Relaxed structures: amorphous SiO2/HfO2 with an oxide layer of 75% Po and 25% Sr

Each slab has the added oxide between SiO2 below and HfO2 above. Learned potentials melted, quenched and relaxed it. DFT then relaxed only its middle, for up to 12 steps.

A slab (Hf24O110Po6Si24Sr2), relaxed in r2SCAN:
166
Lattice="10.5 0 0 0 10.5 0 0 0 29" pbc="T T F"
O 9.397 2.346 5.006
O 0.727 4.237 5.039
O 8.346 4.826 5.013
Si 9.644 3.925 5.408
O 1.41 1.772 5.476
O 10.32 10.194 5.497
O 6.551 6.678 5.619
O 3.377 3.662 5.683
Si 10.37 1.303 5.792
Si 1.814 3.294 5.886
O 2.364 9.515 6.001
Si 7.235 5.285 6.129
O 4.699 8.564 6.225
O 6.019 4.172 6.274
O 4.219 6.012 6.544
Si 0.819 9.331 6.452
Si 5.361 7.169 6.611
Si 4.443 4.417 6.667
O 0.429 7.787 6.78
O 9.6 4.135 6.995
Si 3.451 9.07 7.129
O 9.992 1.498 7.373
O 1.483 3.366 7.484
O 7.773 5.666 7.639
O 2.749 7.837 7.967
O 0.869 9.965 7.952
Si 0.24 4.218 8.113
Si 1.226 7.245 8.128
O 5.928 7.349 8.139
O 4.053 10.207 8.132
O 4.112 3.984 8.192
O 0.948 5.666 8.225
Si 10.428 0.563 8.627
O 8.6 7.819 8.627
Si 7.369 6.816 8.687
O 9.384 10.068 9.409
O 5.957 0.911 9.514
O 10.08 3.924 9.546
O 0.581 7.88 9.49
Si 4.809 10.258 9.582
Si 4.484 4.347 9.734
Si 9.581 8.493 9.713
O 0.294 1.542 9.862
O 4.5 5.982 9.99
O 5.377 8.791 9.956
O 5.859 3.552 10.09
O 8.15 2.224 10.303
O 6.958 6.625 10.252
Si 6.533 2.105 10.487
Si 9.732 2.651 10.515
Si 5.459 7.247 10.53
O 3.734 0.14 10.745
O 3.285 3.782 10.688
O 9.184 8.136 11.227
O 6.084 1.678 11.998
O 10.028 2.875 12.064
O 5.011 7.529 12.052
Si 3.04 3.974 12.285
Po 2.835 7.133 12.352
O 1.671 4.828 12.553
O 9.553 5.833 12.58
Si 9.799 7.446 12.576
O 0.852 7.839 12.718
Po 3.789 0.595 12.768
O 4.176 5.074 12.765
O 3.09 2.608 13.106
O 3.056 9.039 13.279
O 6.2 3.846 13.621
Po 10.389 4.407 13.694
O 9.025 8.178 13.798
O 5.396 0.221 14.034
Hf 6.663 1.968 14.038
Si 5.283 5.068 14.033
O 8.011 0.263 14.147
O 6.23 6.356 14.241
Po 9.944 10.355 14.228
O 3.305 6.943 14.309
Po 6.656 8.34 14.322
O 8.187 2.795 14.994
Si 3.232 8.633 14.985
O 0.092 1.595 15.211
O 0.887 5.571 15.15
O 2.95 10.28 15.333
O 4.392 4.825 15.393
O 8.611 5.285 15.39
O 4.863 8.647 15.446
O 5.392 2.163 15.623
O 10.083 9.542 16.007
Hf 2.702 5.903 16.134
O 2.275 7.964 16.147
O 7.658 8.274 16.103
Si 8.177 3.902 16.171
Hf 4.726 0.303 16.264
Po 9.566 6.79 16.552
Si 10.148 1.979 16.744
O 9.687 3.551 16.848
Hf 4.696 3.494 17.107
O 6.882 3.838 17.121
O 2.562 4.077 17.107
O 6.55 10.47 17.22
O 8.967 1.104 17.396
Hf 8.48 9.66 17.476
O 3.84 1.662 17.564
Sr 1.764 9.781 17.716
O 0.899 1.827 17.771
O 3.847 6.193 17.782
O 0.541 6.039 17.899
O 8.094 6.292 17.9
O 4.139 9.675 17.873
O 10.065 8.512 18.348
Hf 1.138 4.159 18.612
Hf 5.73 9.716 18.971
O 4.953 3.335 19.066
O 7.581 8.84 19.056
O 9.979 3.369 19.477
O 2.219 8.094 19.505
Hf 3.762 6.793 19.637
Hf 3.721 1.886 19.693
Sr 7.412 3.059 19.655
Hf 7.285 6.883 19.692
Hf 0.434 7.194 19.686
Hf 0.292 1.583 19.829
O 5.345 8.009 19.804
O 2.139 3.054 19.873
O 2.091 0.513 20.095
O 1.902 5.64 20.074
O 9.213 0.543 20.187
O 5.461 0.729 20.168
O 5.777 5.641 20.183
O 9.131 6.168 20.259
O 0.352 1.789 21.838
O 3.858 1.785 21.836
O 7.359 1.787 21.837
O 3.858 7.037 21.848
O 7.359 7.039 21.849
O 0.351 7.04 21.85
O 0.361 4.513 22.044
O 3.861 4.511 22.039
O 7.362 4.512 22.041
O 0.359 9.76 22.036
O 3.86 9.758 22.033
O 7.361 9.759 22.036
Hf 2.11 0.374 22.319
Hf 5.612 0.373 22.319
Hf 9.109 0.377 22.322
Hf 2.11 5.626 22.333
Hf 5.612 5.625 22.333
Hf 9.11 5.629 22.336
Hf 0.36 3.037 23.425
Hf 3.861 3.036 23.422
Hf 7.361 3.036 23.424
Hf 0.359 8.293 23.432
Hf 3.86 8.292 23.428
Hf 7.36 8.291 23.431
O 2.109 1.743 23.79
O 5.61 1.742 23.791
O 9.108 1.744 23.796
O 2.107 6.997 23.803
O 5.609 6.996 23.805
O 9.107 6.997 23.811
O 2.111 9.439 23.85
O 2.114 4.184 23.856
O 5.611 4.183 23.855
O 9.112 4.185 23.857
O 5.609 9.439 23.851
O 9.11 9.44 23.853

A slab (Hf24O110Po6Si24Sr2), relaxed in r2SCAN:
166
Lattice="10.5 0 0 0 10.5 0 0 0 30" pbc="T T F"
O 9.19 0.723 5.49
O 6.332 1.3 5.469
O 3.861 0.31 5.633
O 1.359 10.039 5.716
O 3.289 8.157 5.896
O 3.444 5.372 6.049
Si 7.74 1.018 6.243
Si 4.929 1.329 6.323
Si 2.856 9.693 6.278
Si 10.483 0.13 6.361
O 4.402 2.863 6.403
Si 3.821 6.833 6.675
O 5.456 6.79 6.692
O 1.947 3.514 7.048
Si 3.469 4.04 6.998
O 7.414 4.981 6.962
O 7.447 10.14 7.025
O 8.003 7.577 7.058
O 0.426 1.409 7.231
O 7.867 2.301 7.23
O 9.841 3.925 7.196
O 9.927 9.384 7.234
Si 6.879 6.454 7.387
Si 0.567 2.962 7.622
Si 8.284 3.799 7.658
Si 8.409 9.022 7.663
O 5.157 0.792 7.856
O 3.045 9.826 7.909
O 3.082 6.84 8.153
O 3.98 4.497 8.503
O 10.385 6.315 8.654
O 5.314 8.679 8.677
Si 4.472 10.071 8.682
O 6.716 6.516 9.006
O 0.556 2.949 9.241
O 8.104 3.951 9.25
Si 3.365 5.777 9.326
O 8.279 9.181 9.255
Si 5.658 7.504 9.778
Si 0.546 6.149 10.022
O 2.026 5.424 10.138
O 4.579 0.103 10.248
O 4.445 6.56 10.286
Si 8.332 5.095 10.412
O 8.566 6.682 10.579
Si 8.125 8.251 10.586
Si 0.118 3.148 10.768
O 9.97 4.713 10.789
O 6.522 8.196 10.964
O 7.243 0.634 11.133
O 0.684 7.362 11.097
O 9.546 2.022 11.243
Si 5.621 0.806 11.316
O 5.402 2.442 11.252
O 7.082 4.721 11.377
O 9.083 8.926 11.674
O 1.284 3.221 11.879
Si 8.341 1.379 12.12
Si 6.297 3.51 12.113
Si 0.093 8.493 12.083
O 0.971 9.853 12.116
O 5.248 0.185 12.797
O 7.51 2.64 12.776
Po 2.679 0.091 13.039
O 5.453 4.136 13.307
O 9.517 5.518 13.308
O 8.652 0.495 13.441
Si 1.542 3.795 13.405
O 1.466 5.392 13.63
O 0.031 7.851 13.568
O 3.041 3.275 13.723
O 2.893 8.937 14.058
Si 0.237 6.34 14.272
O 0.38 3.135 14.352
Si 4.42 3.699 14.511
Po 6.831 10.444 14.543
O 1.952 0.831 14.752
Po 8.549 4.528 14.802
O 7.504 8.657 14.823
O 5.046 2.313 15.195
O 1.37 7.058 15.433
Po 0.987 9.026 15.546
O 4.345 4.813 15.597
O 7.109 5.694 15.587
O 9.666 6.116 15.595
Sr 3.782 6.984 16.203
Po 0.51 2.233 16.255
O 5.806 0.054 16.562
Po 3.998 1.157 16.643
O 9.562 3.66 16.597
Hf 7.917 7.332 16.583
O 2.253 3.091 16.659
O 9.549 8.764 16.741
O 2.517 9.195 16.825
O 6.014 7.767 16.965
Sr 5.961 4.415 17.636
O 8.176 5.849 18.103
O 4.267 2.491 18.234
O 3.83 5.335 18.295
O 0.777 10.488 18.442
O 0.502 2.638 18.481
O 7.772 2.926 18.513
O 0.727 5.155 18.524
Hf 5.748 9.063 18.549
O 4.067 10.444 18.512
O 4.034 7.936 18.626
O 7.775 8.392 18.575
Hf 2.403 4.045 18.726
O 0.79 7.909 18.658
Hf 9.407 4.135 18.773
Hf 9.682 9.162 18.786
Hf 2.399 9.229 18.981
O 6.217 0.317 19.614
O 9.233 0.351 19.847
O 6.029 5.597 19.897
Hf 0.634 1.347 20.034
Hf 4.198 6.479 20.042
Hf 7.68 6.725 20.003
Hf 4.279 1.398 20.052
Hf 7.615 1.694 20.052
Hf 0.722 6.508 20.118
O 2.514 2.737 20.33
O 9.361 5.495 20.315
O 2.423 0.245 20.366
O 2.446 5.388 20.379
O 5.92 8.087 20.42
O 9.494 2.82 20.516
O 9.49 8.038 20.503
O 5.84 2.667 20.575
O 2.425 7.943 20.582
O 0.688 1.608 22.165
O 4.184 1.608 22.167
O 7.687 1.608 22.166
O 0.688 6.859 22.169
O 4.185 6.858 22.17
O 7.684 6.86 22.17
O 0.685 4.13 22.358
O 4.186 4.13 22.363
O 7.686 4.13 22.361
O 0.685 9.379 22.36
O 4.189 9.382 22.359
O 7.685 9.38 22.363
Hf 2.435 3.012 22.651
Hf 5.935 3.013 22.651
Hf 9.436 3.012 22.65
Hf 2.437 8.262 22.653
Hf 5.934 8.261 22.656
Hf 9.436 8.262 22.655
Hf 0.686 0.347 23.747
Hf 4.187 0.347 23.748
Hf 7.686 0.345 23.749
Hf 0.686 5.595 23.748
Hf 7.686 5.596 23.749
Hf 4.185 5.596 23.751
O 2.434 1.636 24.123
O 5.937 1.63 24.118
O 9.436 1.632 24.119
O 2.436 6.886 24.126
O 5.933 6.881 24.126
O 9.436 6.883 24.123
O 2.433 4.444 24.177
O 5.937 4.441 24.18
O 9.436 4.442 24.178
O 2.437 9.696 24.176
O 5.935 9.69 24.185
O 9.437 9.692 24.181

A slab (Hf24O110Po6Si24Sr2), relaxed in r2SCAN:
166
Lattice="10.5 0 0 0 10.5 0 0 0 29" pbc="T T F"
O 3.067 4.83 5.039
O 4.667 7.1 5.107
O 5.625 4.54 5.159
O 2.52 8.545 5.234
O 5.421 1.825 5.419
O 1.335 2.779 5.448
O 0.708 10.421 5.491
Si 4.436 5.567 5.553
O 0.04 7.7 5.568
O 4.965 9.688 5.551
O 9.241 5.176 5.679
Si 4.02 8.399 5.843
O 3.071 0.876 5.94
O 7.597 3.036 5.918
Si 5.995 3.208 6.023
Si 1.106 8.886 5.951
Si 1.522 1.25 6.054
Si 2.011 4.146 6.081
Si 4.64 0.647 6.185
Si 10.241 6.297 6.346
O 1.077 5.396 6.535
Si 8.636 4.002 6.648
O 4.352 5.691 7.173
O 9.753 3.099 7.389
O 2.792 3.655 7.434
O 5.402 3.393 7.548
O 3.855 8.33 7.473
O 1.115 1.322 7.599
O 1.316 8.785 7.578
O 5.012 0.699 7.769
O 7.817 4.798 7.805
O 9.558 6.74 7.766
Si 4.153 4.334 8.032
Si 10.461 2.067 8.407
Si 2.661 8.774 8.495
Si 8.626 5.834 8.734
O 3.01 10.186 9.148
Si 4.174 0.791 9.165
O 9.813 0.814 9.27
O 0.748 3.03 9.439
O 7.636 6.928 9.507
O 4.221 4.677 9.602
O 3.325 2.1 9.664
O 2.64 7.698 9.685
O 9.297 5.02 9.936
O 5.272 0.544 10.303
Si 1.88 2.425 10.394
O 0.641 9.102 10.44
Si 0.015 0.083 10.575
O 6.642 4.237 10.661
Si 5.221 4.942 10.858
Si 6.948 7.325 10.91
Si 1.658 7.931 10.944
O 1.254 1.042 11.043
O 6.642 8.907 10.98
O 5.53 6.537 11.069
O 0.895 6.55 11.229
O 8.891 2.332 11.519
Si 5.833 10.178 11.526
O 2.083 3.426 11.621
Hf 8.436 4.232 11.573
O 9.4 10.372 11.748
O 7.908 6.946 12.222
O 6.842 0.698 12.305
O 4.487 4.489 12.275
O 2.512 8.261 12.317
Si 8.439 1.02 12.353
O 4.613 9.828 12.512
Po 3.597 2.767 13.021
O 10.035 4.706 12.973
O 7.391 3.91 13.248
Po 1.036 6.006 13.197
Si 3.776 8.679 13.331
O 10.238 7.57 13.473
Si 8.611 7.501 13.659
O 4.72 7.506 13.845
O 8.648 1.326 13.945
Po 0.357 2.553 13.935
O 2.217 3.689 14.194
O 8.178 8.955 14.187
O 1.578 1.046 14.456
O 4.997 2.991 14.489
Sr 5.727 5.489 14.483
Hf 6.924 2.533 14.617
O 8.22 6.342 14.746
O 3.157 9.317 14.684
O 0.463 5.763 15.443
O 10.045 3.145 15.647
Po 1.221 9.759 15.583
O 7.266 3.943 15.867
Hf 9.024 4.898 15.908
O 6.745 1.032 15.985
O 3.058 6.371 15.995
Hf 8.023 10.011 15.958
O 9.957 0.179 16.44
Si 1.512 6.321 16.576
Po 4.396 7.88 16.573
O 7.044 8.502 16.739
O 1.156 7.865 16.929
O 5.611 6.316 17.083
O 2.259 10.497 17.076
O 4.713 2.725 17.746
O 8.59 5.443 17.739
O 1.335 5.355 17.85
O 4.927 0.2 17.916
O 8.067 0.229 17.964
O 8.338 2.714 17.995
O 1.299 2.371 18.07
Hf 3.132 1.441 18.248
Hf 6.475 1.643 18.169
Hf 7.293 7.017 18.215
Hf 9.953 1.53 18.258
O 3.782 8.118 18.498
O 9.017 8.014 18.763
Po 4.706 4.342 19.358
Sr 1.075 7.753 19.397
Hf 1.277 4.164 19.497
Hf 8.412 4.221 19.498
O 6.491 8.376 19.481
Hf 4.811 9.542 19.525
O 6.483 3.152 19.61
Hf 8.22 9.586 19.582
O 10.061 3.01 19.748
O 3.119 3.056 19.692
O 9.936 0.254 19.828
O 6.853 5.714 19.821
O 3.19 0.305 19.907
O 6.499 0.424 19.962
O 10.139 5.532 20.014
O 2.882 5.611 20.024
O 1.309 4.367 21.619
O 4.806 4.365 21.62
O 8.306 4.366 21.619
O 1.308 9.617 21.617
O 4.806 9.615 21.618
O 8.308 9.616 21.616
O 1.309 1.644 21.812
O 4.808 1.643 21.813
O 8.307 1.642 21.811
O 1.309 6.893 21.813
O 4.808 6.891 21.816
O 8.309 6.892 21.811
Hf 3.057 0.53 22.102
Hf 6.557 0.53 22.101
Hf 10.058 0.53 22.101
Hf 3.057 5.779 22.104
Hf 6.558 5.779 22.104
Hf 10.058 5.779 22.103
Hf 1.309 3.115 23.202
Hf 4.808 3.114 23.203
Hf 8.308 3.115 23.202
Hf 1.308 8.366 23.202
Hf 4.809 8.365 23.203
Hf 8.309 8.365 23.2
O 3.059 1.968 23.627
O 6.558 1.969 23.626
O 10.057 1.968 23.625
O 3.055 4.41 23.579
O 6.557 4.411 23.578
O 10.058 4.408 23.575
O 3.058 7.218 23.628
O 6.559 7.22 23.626
O 10.058 7.218 23.627
O 3.056 9.66 23.576
O 6.559 9.661 23.575
O 10.056 9.659 23.573

A slab (Hf24O110Po6Si24Sr2), relaxed in r2SCAN:
166
Lattice="10.5 0 0 0 10.5 0 0 0 29" pbc="T T F"
O 4.816 9.271 5.003
O 5.303 1.534 5.129
O 2.946 6.941 5.226
O 7.318 10.379 5.214
O 1.127 8.597 5.317
O 5.71 4.229 5.43
Si 5.718 0.02 5.577
O 1.994 0.681 5.647
O 5.503 6.865 5.711
Si 4.252 7.87 5.719
O 0.053 6.23 5.793
O 7.854 5.862 5.929
Si 1.434 7.113 5.912
O 9.991 10.393 5.92
Si 5.011 2.874 6.011
O 3.381 3.003 5.977
O 0.699 2.908 6.087
Si 1.025 9.971 6.146
Si 8.499 0.38 6.226
O 8.59 2.023 6.204
Si 6.28 5.552 6.218
Si 2.096 2.129 6.403
Si 9.253 5.872 6.761
Si 9.8 2.844 6.934
O 5.594 0.103 7.2
O 3.852 8.416 7.186
O 9.397 4.352 7.3
O 1.685 7.072 7.532
O 5.571 2.79 7.556
O 1.512 9.627 7.676
O 8.112 10.235 7.669
O 6.005 5.307 7.819
O 2.183 1.842 8.007
O 9.069 6.907 8.025
Si 2.499 8.381 8.067
O 10.091 1.973 8.27
Si 6.66 10.375 8.382
Si 5.738 3.947 8.695
Si 1.003 1.773 9.122
O 6.381 9.017 9.239
O 6.383 1.02 9.478
O 4.288 3.978 9.465
Si 9.188 7.604 9.498
O 2.945 8.548 9.59
O 6.93 3.497 9.722
O 2.032 5.284 9.689
O 9.208 9.229 9.715
O 0.183 7.218 10.021
O 0.638 0.501 10.058
O 1.659 2.835 10.158
Si 2.846 3.971 10.232
O 7.824 7.102 10.251
O 8.704 1.387 10.427
Si 7.205 2.021 10.429
Si 9.643 0.052 10.563
Si 6.599 8.153 10.607
Si 1.248 6.242 10.721
O 5.09 7.45 10.843
Si 3.585 8.134 11.024
O 2.474 7.008 11.525
O 3.13 4.012 11.813
O 0.325 5.391 11.757
O 6.695 2.094 11.947
O 7.026 8.89 11.968
O 9.715 10.203 12.134
O 3.636 9.262 12.15
O 6.697 4.9 12.923
Po 4.664 5.305 12.878
O 9.492 7.478 12.977
Si 10.241 6.105 13.15
Po 1.249 9.843 13.314
Sr 1.401 3.508 13.522
Hf 8.367 9.156 13.516
Si 6.758 1.805 13.561
O 9.318 4.877 13.72
O 1.756 1.158 13.847
O 7.338 0.361 13.896
O 1.178 6.108 13.909
O 5.228 2.07 14.052
Si 7.761 4.523 14.091
O 4.926 6.909 14.235
O 7.746 2.911 14.274
Po 4.664 9.106 14.326
O 3.712 4.479 14.423
O 2.627 8.997 14.732
O 10.227 9.631 14.691
O 7.278 8.245 14.919
O 7.359 5.28 15.451
Po 2.32 6.314 15.645
Po 3.974 2.012 15.718
O 4.762 0.149 15.866
O 1.405 4.555 16.068
Hf 6.307 6.942 16.055
O 0.743 7.413 16.217
O 4.683 8.229 16.288
O 5.12 3.089 16.941
Po 0.689 9.283 16.974
O 3.151 0.817 17.653
Sr 8.018 4.244 17.652
O 6.918 7.874 17.686
O 9.361 0.385 17.846
O 5.83 5.622 17.762
O 2.792 5.873 17.911
O 9.651 8.386 17.921
Hf 4.357 9.637 17.882
O 9.817 5.755 17.965
O 2.481 8.701 17.962
O 6.229 0.073 18.09
Hf 0.909 4.582 18.106
O 10.235 3.042 18.299
Hf 4.293 4.374 18.434
Hf 7.97 9.492 18.415
O 2.507 3.324 18.544
O 7.745 2.605 19.251
O 4.578 8.096 19.283
Hf 9.592 1.561 19.415
Hf 2.817 1.585 19.501
Hf 6.312 6.834 19.492
Hf 2.651 7.2 19.544
Hf 6.203 1.485 19.581
O 4.696 2.818 19.649
Hf 9.728 6.972 19.553
O 4.351 0.233 19.929
O 0.99 0.776 19.871
O 7.885 5.573 19.934
O 0.91 8.035 19.862
O 7.977 8.126 19.899
O 1.045 5.497 19.959
O 4.492 5.596 20.023
O 7.96 0.239 20.055
O 2.715 1.475 21.636
O 6.211 1.472 21.637
O 9.716 1.471 21.642
O 2.717 6.725 21.644
O 6.213 6.721 21.647
O 9.712 6.721 21.646
O 2.71 4.198 21.838
O 6.211 4.197 21.838
O 9.716 4.194 21.837
O 2.711 9.45 21.841
O 6.214 9.444 21.837
O 9.712 9.445 21.833
Hf 0.961 0.061 22.123
Hf 4.464 0.059 22.124
Hf 7.962 0.06 22.123
Hf 0.963 5.31 22.131
Hf 4.462 5.311 22.131
Hf 7.965 5.311 22.129
Hf 2.712 2.722 23.223
Hf 6.211 2.724 23.221
Hf 9.713 2.725 23.224
Hf 2.712 7.975 23.228
Hf 6.214 7.973 23.228
Hf 9.713 7.977 23.226
O 0.97 1.429 23.596
O 4.464 1.429 23.596
O 7.956 1.432 23.593
O 7.964 3.871 23.649
O 0.969 6.682 23.6
O 4.463 6.678 23.606
O 7.964 6.681 23.602
O 4.464 9.119 23.649
O 7.963 9.123 23.649
O 0.961 3.869 23.656
O 4.458 3.869 23.652
O 0.958 9.122 23.65

A slab (Hf24O110Po6Si24Sr2), relaxed in r2SCAN:
166
Lattice="10.5 0 0 0 10.5 0 0 0 29" pbc="T T F"
O 3.835 1.949 5.107
O 5.42 7.312 5.106
O 4.566 9.791 5.189
O 7.179 9.641 5.267
O 4.214 4.76 5.354
O 2.009 0.063 5.54
O 2.869 7.014 5.645
O 0.617 8.298 5.597
O 9.753 10.49 5.599
O 0.619 5.64 5.733
Si 5.799 8.831 5.672
Si 3.579 0.453 5.75
Si 4.319 6.324 5.849
O 7.817 1.751 5.956
Si 3.627 3.347 5.953
Si 8.202 0.136 6.079
O 2.006 3.444 6.13
Si 0.658 9.84 6.095
O 9.778 3.491 6.241
Si 1.352 7.005 6.193
Si 0.667 4.243 6.563
Si 8.435 2.931 6.941
O 3.978 0.544 7.328
O 4.425 3.103 7.349
O 5.976 8.555 7.265
O 7.401 4.099 7.464
O 4.625 6.351 7.452
O 0.725 9.852 7.704
O 8.092 10.269 7.674
O 1.272 7.04 7.827
Si 4.677 1.736 8.187
O 0.771 4.534 8.162
O 8.822 2.155 8.308
Si 5.634 7.336 8.278
O 6.238 1.427 8.511
Si 7.788 0.97 8.722
O 6.863 6.361 8.728
Si 6.938 4.752 8.95
Si 0.718 5.969 8.887
Si 1.224 9.62 9.238
O 9.694 6.183 9.284
O 5.601 4.083 9.542
O 2.664 8.918 9.534
O 3.979 2.051 9.632
O 5.093 8.089 9.597
O 0.11 8.667 9.917
O 1.233 0.549 9.959
O 8.04 0.467 10.197
O 1.576 5.813 10.199
O 7.905 4.731 10.292
Si 4.689 3.22 10.612
Si 3.811 8.369 10.551
Si 8.941 5.918 10.695
Po 1.224 2.378 10.764
O 3.362 4.17 10.966
O 3.562 6.92 11.227
O 8.613 7.458 11.18
Si 2.7 5.601 11.332
O 9.796 2.097 11.354
Si 9.931 8.438 11.361
Si 8.85 0.807 11.561
O 4.033 9.342 11.828
O 5.337 2.595 11.886
O 9.849 5.271 11.89
O 9.58 9.892 11.946
O 0.454 7.625 12.32
O 1.927 2.028 12.493
O 1.845 5.448 12.734
O 7.851 1.092 12.755
O 5.053 5.041 12.896
Si 0.332 6.116 12.931
Sr 7.028 3.32 13.405
Si 4.114 9.075 13.466
O 7.241 6.383 13.627
O 4.875 7.637 13.624
Po 7.349 9.532 13.721
Si 5.625 6.201 13.802
Sr 3.482 3.343 13.896
O 5.163 10.169 14.103
O 2.745 9.087 14.289
O 10.21 6.052 14.399
O 9.152 8.739 14.475
O 7.306 0.507 15.144
O 3.471 1.309 15.212
Hf 8.435 6.784 15.217
O 5.371 5.669 15.346
O 6.926 8.389 15.461
O 5.703 2.76 15.619
O 2.308 4.735 15.69
Po 2.087 0.02 15.894
Hf 5.364 0.801 15.91
O 7.931 4.952 15.968
Po 3.311 6.354 16.196
Po 8.351 9.598 16.743
O 1.285 1.86 16.779
Po 0.11 4.043 16.795
Hf 6.233 4.457 16.917
O 3.759 10.056 17.031
O 8.532 7.556 17.174
O 9.161 2.786 17.422
O 6.489 10.24 17.482
O 4.348 5.361 17.635
O 2.082 7.035 17.65
O 10.096 5.706 17.94
O 1.369 9.929 18.111
O 6.635 2.908 18.269
O 6.646 5.832 18.403
O 3.66 2.408 18.577
O 1.027 3.885 18.609
Hf 1.721 1.993 18.738
O 8.746 9.806 18.808
Hf 8.456 6.409 19.049
Hf 3.408 9.552 19.078
Hf 8.644 2.556 19.305
Hf 1.241 6.314 19.297
O 4.968 8.207 19.256
Hf 6.607 9.631 19.511
O 4.922 0.303 19.635
O 10.291 1.328 19.573
Hf 4.699 5.999 19.631
Hf 5.313 2.389 19.672
O 10.198 7.676 19.656
Hf 0.141 9.714 19.681
O 8.464 4.463 19.95
O 2.785 5.212 19.898
O 7.382 1.11 20.046
O 2.324 8.06 20.032
O 2.35 0.579 20.073
O 7.544 7.897 20.069
O 5.217 4.286 20.187
O 6.341 9.693 21.647
O 1.094 2.69 21.656
O 6.339 2.706 21.654
O 1.098 6.193 21.657
O 6.343 6.196 21.655
O 1.091 9.699 21.65
O 8.868 2.699 21.849
O 8.873 6.194 21.844
O 3.618 9.698 21.842
O 3.618 2.7 21.854
O 3.621 6.197 21.85
O 8.865 9.695 21.854
Hf 2.503 0.947 22.136
Hf 7.755 0.947 22.136
Hf 2.505 4.448 22.142
Hf 7.752 4.448 22.139
Hf 2.505 7.948 22.134
Hf 7.754 7.942 22.136
Hf 5.089 2.699 23.24
Hf 10.339 2.695 23.238
Hf 5.09 6.198 23.24
Hf 10.338 6.193 23.237
Hf 5.089 9.697 23.23
Hf 10.341 9.694 23.235
O 1.132 0.942 23.61
O 6.381 0.949 23.603
O 1.132 4.443 23.612
O 6.383 4.45 23.614
O 1.133 7.95 23.604
O 6.383 7.948 23.607
O 3.942 0.946 23.662
O 9.192 0.948 23.663
O 9.191 4.448 23.666
O 3.941 4.451 23.671
O 9.192 7.94 23.663
O 3.942 7.951 23.661
